Relaxed structures from a DFT study of gaseous BEt3; name: triethylborane

They can include metastable forms and fragments. An ion may have rearranged or come apart. Learned potentials proposed many of the starting structures.

The neutral form of BEt3 (1 B, 6 C and 15 H atoms, singlet), relaxed in ωB97X-D3(BJ):
22
pbc="F F F"
B 0 0 0
C -2.045 0.485 1.652
C -0.763 -0.294 1.351
H -2.487 0.197 2.62
H -1.859 1.571 1.687
H -2.811 0.316 0.878
H -0.03 -0.156 2.171
H -0.961 -1.384 1.38
C 0.205 1.342 -2.303
C -0.559 1.085 -1.002
H -0.275 2.119 -2.919
H 0.271 0.43 -2.919
H 1.238 1.672 -2.106
H -1.609 0.811 -1.223
H -0.666 2.027 -0.429
C 1.832 -1.836 0.645
C 1.327 -0.784 -0.344
H 1.091 -2.638 0.795
H 2.765 -2.312 0.302
H 2.034 -1.396 1.635
H 1.189 -1.235 -1.347
H 2.11 -0.02 -0.524

The cation of BEt3 (1 B, 6 C and 15 H atoms, charge +1, doublet), relaxed in ωB97X-D3(BJ):
22
pbc="F F F"
B 0.048 -0.145 0.166
C -2.097 0.553 1.609
C -0.832 -0.282 1.408
H -2.579 0.3 2.563
H -1.871 1.631 1.635
H -2.834 0.369 0.813
H -0.117 -0.136 2.246
H -1.06 -1.369 1.443
C 0.215 1.336 -2.291
C -0.537 1.091 -1.037
H -0.339 2.123 -2.843
H 0.251 0.458 -2.951
H 1.226 1.731 -2.117
H -1.519 0.593 -1.128
H -0.524 1.894 -0.278
C 1.886 -1.84 0.596
C 1.347 -0.778 -0.388
H 1.167 -2.658 0.746
H 2.808 -2.273 0.18
H 2.129 -1.402 1.575
H 1.143 -1.215 -1.381
H 2.09 0.019 -0.567
